Crystal record: BeAu2SiSe4 (I-42m)

BeAu2SiSe4 was modelled from BeCu2SiSe4 (I-42m; itself a constructed crystal) by replacing Cu by Au.

We optimised the atoms and lattice with plane-wave HSE06 in our DFT code, keeping the symmetry. For comparison we relaxed it with r2SCAN (our DFT code), the machine-learned potential PET-OMAD-S and PBEsol (our DFT code).

Computing times, on virtual CPUs of a shared AMD EPYC server
Method | k-points | One run
HSE06 (our DFT code) | 6×6×6 | 82 s on 6 CPUs
PBEsol (our DFT code) | 6×6×6 | 49 s on 1 CPU
r2SCAN (our DFT code) | 6×6×6 | 64 s on 1 CPU
r2SCANh (VASP) | 3×3×3 | not given
PET-OMAD-S | n/a | under 1 s on 1 CPU
One run is the wall time to compute the 8-atom cell from scratch, at fixed geometry with those k-points, plus any analysis of its bands, orbitals and charges, which differs between methods. Semilocal runs correct the energies, forces and stresses of r2SCANh (VASP) for a coarse k-mesh, and a single run's time leaves them out.

A machine-learned potential finds that this structure, once disturbed, distorts and gains at least 32 meV per atom.

{"space_group": "I-42m (No. 121)", "abc_angstrom": [5.352, 5.352, 12.382], "angles": [90, 90, 90], "sites": [["Be", "2a", 0, 0, 0], ["Si", "2b", 0, 0, 0.5], ["Au", "4d", 0, 0.5, 0.25], ["Se", "8i", 0.2522, 0.2522, 0.3949]]}

Be has 4 Se at 2.28 Å; Si has 4 Se at 2.31 Å; Au has 4 Se at 2.61 Å.

Property | HSE06 | r2SCAN | PET-OMAD-S | PBEsol
Band gap (eV) | 0.83 | 0.28 | n/a | 0.00
Formation energy (eV/atom) | −0.288 | −0.258 | −0.189 | −0.186
Volume per atom (Å³) | 22.16 | 22.17 | 21.77 | 21.75
Bulk modulus (GPa) | n/a | n/a | 71 | n/a

At 0 K, HSE06 finds it unstable, with imaginary vibration at the zone centre (down to 33i cm⁻¹).